Relaxed structures: Fm-3m Au(110) on Cc Ga2S3(010)

11 cells of Au(110) on 2 of Ga2S3(010), with [1-11] along [001]; the film is strained by +3.1% and −1.4% in the plane and −1.1% along its normal. The learned potential PET-MAD placed the film on the substrate, for up to three pairs of terminations. DFT then relaxed up to 6 Å on each side of the interface, with the rest of the substrate held and the rest of the film rigid, and the same atoms of each slab alone.

The interface (Au88Ga48S72), relaxed in r2SCAN+rVV10:
208
Lattice="7.0271 0 0 2.582 19.0287 0 0 0 44.8" pbc="T T F"
S 0.892 5.443 6.506
S 2.183 14.957 6.506
Ga 1.939 6.644 7.968
Ga 3.23 16.159 7.968
S 4.025 6.878 8.436
S 5.316 16.393 8.436
S 5.497 3.369 8.455
Ga 7.47 4.49 8.539
S 6.788 12.884 8.455
Ga 8.761 14.004 8.539
Ga 3.936 4.858 9.445
Ga 5.227 14.372 9.445
S 7.155 6.651 9.481
S 8.446 16.165 9.481
S 3.989 0.266 9.598
S 2.153 3.525 9.598
S 5.28 9.78 9.598
S 3.444 13.039 9.598
Ga 5.475 1.755 10.065
Ga 6.766 11.269 10.065
S 6.999 1.923 11.589
S 4.788 5.054 11.649
S 8.29 11.438 11.589
S 6.08 14.569 11.649
Ga 6.746 6.312 11.684
S 2.804 8.154 11.669
Ga 4.731 9.457 11.738
Ga 8.037 15.826 11.684
S 4.096 17.669 11.669
Ga 6.022 18.971 11.738
Ga 6.981 -0.002 12.703
Ga 8.272 9.513 12.703
S 3.242 1.899 12.783
S 1.259 4.983 12.774
S 4.533 11.413 12.783
S 2.55 14.498 12.774
Ga 3.21 6.234 12.877
S 6.365 8.223 12.89
Ga 4.501 15.749 12.877
S 7.657 17.737 12.89
Ga 2.54 1.505 14.827
Ga 3.831 11.02 14.827
S 0.602 0.248 14.914
S 5.76 3.448 14.857
S 3.909 6.711 14.902
S 1.893 9.762 14.914
S 7.051 12.962 14.857
S 5.2 16.226 14.902
Ga 0.646 4.758 15.017
Ga 1.937 14.272 15.017
Ga 4.16 4.758 15.885
Ga 5.45 14.272 15.885
S 4.116 0.248 15.988
S 2.246 3.448 16.045
S 7.423 6.711 16
S 5.407 9.762 15.988
S 3.537 12.962 16.045
S 8.714 16.226 16
Ga 6.053 1.505 16.075
Ga 7.345 11.02 16.075
Ga 6.699 6.263 18.028
Ga 7.99 15.777 18.028
S 6.777 1.954 18.103
S 4.761 5.005 18.116
S 2.892 8.205 18.059
S 8.068 11.468 18.103
S 6.052 14.519 18.116
S 4.183 17.719 18.059
Ga 3.514 0.001 18.219
Ga 4.805 9.515 18.219
Ga 0 0.001 19.086
Ga 1.291 9.515 19.086
S 3.264 1.954 19.202
S 1.248 5.005 19.189
S 6.405 8.205 19.246
S 4.555 11.468 19.202
S 2.539 14.519 19.189
S 7.696 17.719 19.246
Ga 3.185 6.263 19.276
Ga 4.476 15.777 19.276
S 6.947 13.024 21.115
Ga 2.59 1.479 21.239
S 5.75 3.487 21.244
Ga 3.778 11.014 21.215
S 0.636 0.243 21.32
S 3.887 6.655 21.331
S 1.829 9.77 21.328
S 5.187 16.188 21.307
Ga 7.658 4.767 21.427
Ga 8.884 14.252 21.378
Ga 7.243 11.113 22.308
S 4.207 0.313 22.424
Ga 6.134 1.576 22.423
Ga 4.115 4.713 22.404
S 3.42 12.935 22.434
Ga 5.356 14.233 22.352
S 2.197 3.402 22.462
S 7.639 6.693 22.535
S 5.301 9.863 22.501
S 8.881 16.183 22.46
Ga 6.106 6.555 24.058
Ga 7.468 15.899 24.065
S 4.338 17.599 24.235
S 7.713 11.501 24.464
S 5.962 14.431 24.509
S 6.674 1.78 24.631
S 4.682 5.008 24.558
Ga 6.03 18.98 24.645
S 2.846 8.215 24.689
Ga 4.491 9.709 24.776
Ga 2.662 18.633 25.197
Ga 8.143 9.432 25.266
S 6.187 8.254 25.579
S 7.677 17.562 25.59
S 3.532 1.892 25.766
S 4.363 11.715 25.822
Ga 2.174 12.43 26.246
Ga 1.341 2.332 26.305
S 0.912 0.057 27.295
S 8.373 10.373 27.378
Au 8.881 14.022 28.089
Au 4.208 16.923 28.216
Au 3.843 1.773 28.27
Au 1.907 8.244 28.345
Au 4.2 12.103 28.346
Au 1.535 3.584 28.356
Au 6.331 5.14 28.37
Au 4.166 6.765 28.412
Au 6.225 10.253 28.404
Au 6.544 15.476 28.371
Au 8.464 18.953 28.463
Au 4.164 14.61 29.624
Au 6.249 2.57 29.689
Au 3.971 4.249 29.653
Au 6.452 7.725 29.668
Au 6.577 12.948 29.664
Au 8.829 16.396 29.659
Au 1.706 5.989 29.768
Au 4.071 9.425 29.772
Au 6.328 18.087 29.752
Au 1.555 0.926 29.86
Au 1.855 11.316 29.857
Au 3.963 1.7 31.121
Au 8.827 13.88 31.128
Au 1.618 3.481 31.194
Au 6.32 5.177 31.224
Au 4.032 6.894 31.243
Au 1.713 8.65 31.197
Au 6.452 10.373 31.205
Au 4.184 12.147 31.156
Au 6.454 15.554 31.216
Au 4.088 17.245 31.163
Au 8.835 18.98 31.233
Au 1.609 0.863 32.628
Au 6.296 2.57 32.592
Au 3.982 4.29 32.589
Au 1.662 6.04 32.621
Au 6.383 7.785 32.595
Au 4.059 9.536 32.611
Au 1.762 11.262 32.627
Au 6.469 12.973 32.589
Au 4.114 14.684 32.597
Au 8.814 16.407 32.598
Au 6.476 18.151 32.614
Au 3.956 1.719 34.049
Au 1.635 3.449 34.049
Au 6.342 5.179 34.049
Au 4.021 6.909 34.049
Au 1.701 8.639 34.049
Au 6.407 10.369 34.049
Au 4.087 12.098 34.049
Au 8.793 13.828 34.049
Au 6.473 15.558 34.049
Au 4.152 17.288 34.049
Au 8.858 19.018 34.049
Au 1.601 0.851 35.435
Au 6.308 2.58 35.435
Au 3.987 4.31 35.435
Au 1.667 6.04 35.435
Au 6.373 7.77 35.435
Au 4.052 9.5 35.435
Au 1.732 11.23 35.435
Au 6.438 12.96 35.435
Au 4.118 14.69 35.435
Au 8.824 16.419 35.435
Au 6.504 18.149 35.435
Au 3.957 1.712 37.022
Au 1.636 3.442 37.022
Au 6.343 5.171 37.022
Au 4.022 6.901 37.022
Au 1.701 8.631 37.022
Au 6.408 10.361 37.022
Au 4.087 12.091 37.022
Au 8.794 13.821 37.022
Au 6.473 15.551 37.022
Au 4.153 17.281 37.022
Au 8.859 19.011 37.022
Au 1.607 0.845 38.247
Au 6.313 2.575 38.247
Au 3.993 4.304 38.247
Au 1.672 6.034 38.247
Au 6.379 7.764 38.247
Au 4.058 9.494 38.247
Au 1.737 11.224 38.247
Au 6.444 12.954 38.247
Au 4.123 14.684 38.247
Au 8.83 16.414 38.247
Au 6.509 18.144 38.247

The strained slab of Fm-3m Au(110) alone (Au88), relaxed in r2SCAN+rVV10:
88
Lattice="7.0271 0 0 2.582 19.0287 0 0 0 23.04" pbc="T T F"
Au 3.949 1.695 6.605
Au 1.627 3.425 6.605
Au 6.332 5.153 6.605
Au 4.013 6.884 6.605
Au 1.695 8.616 6.604
Au 6.402 10.346 6.605
Au 4.08 12.074 6.605
Au 8.786 13.803 6.604
Au 6.466 15.534 6.604
Au 4.144 17.263 6.604
Au 8.849 18.992 6.604
Au 1.593 0.831 7.836
Au 6.3 2.56 7.839
Au 3.979 4.291 7.841
Au 1.658 6.022 7.838
Au 6.366 7.751 7.836
Au 4.047 9.481 7.839
Au 1.726 11.211 7.842
Au 6.432 12.941 7.84
Au 4.111 14.67 7.838
Au 8.817 16.4 7.839
Au 6.496 18.13 7.839
Au 3.942 1.702 9.42
Au 1.621 3.432 9.421
Au 6.329 5.162 9.421
Au 4.009 6.892 9.42
Au 1.687 8.621 9.42
Au 6.394 10.351 9.42
Au 4.074 12.083 9.42
Au 8.78 13.813 9.42
Au 6.458 15.542 9.42
Au 4.138 17.272 9.42
Au 8.845 19.002 9.419
Au 1.589 0.838 10.777
Au 6.295 2.568 10.777
Au 3.974 4.298 10.778
Au 1.654 6.028 10.777
Au 6.361 7.758 10.777
Au 4.04 9.488 10.777
Au 1.719 11.218 10.777
Au 6.426 12.948 10.777
Au 4.105 14.678 10.777
Au 8.812 16.408 10.777
Au 6.491 18.137 10.777
Au 3.941 1.702 12.258
Au 1.621 3.432 12.258
Au 6.327 5.162 12.258
Au 4.007 6.891 12.258
Au 1.686 8.621 12.258
Au 6.393 10.351 12.258
Au 4.072 12.081 12.258
Au 8.779 13.811 12.258
Au 6.458 15.541 12.258
Au 4.138 17.271 12.258
Au 8.844 19.001 12.258
Au 1.587 0.833 13.644
Au 6.293 2.563 13.644
Au 3.973 4.293 13.644
Au 1.652 6.023 13.644
Au 6.359 7.753 13.644
Au 4.038 9.483 13.644
Au 1.717 11.213 13.644
Au 6.424 12.942 13.644
Au 4.103 14.672 13.644
Au 8.81 16.402 13.644
Au 6.489 18.132 13.644
Au 3.942 1.694 15.231
Au 1.622 3.424 15.231
Au 6.328 5.154 15.231
Au 4.008 6.884 15.231
Au 1.687 8.614 15.231
Au 6.394 10.344 15.231
Au 4.073 12.074 15.231
Au 8.779 13.804 15.231
Au 6.459 15.534 15.231
Au 4.138 17.263 15.231
Au 8.845 18.993 15.231
Au 1.592 0.827 16.456
Au 6.299 2.557 16.456
Au 3.978 4.287 16.456
Au 1.658 6.017 16.456
Au 6.364 7.747 16.456
Au 4.044 9.477 16.456
Au 1.723 11.207 16.456
Au 6.43 12.937 16.456
Au 4.109 14.666 16.456
Au 8.816 16.396 16.456
Au 6.495 18.126 16.456
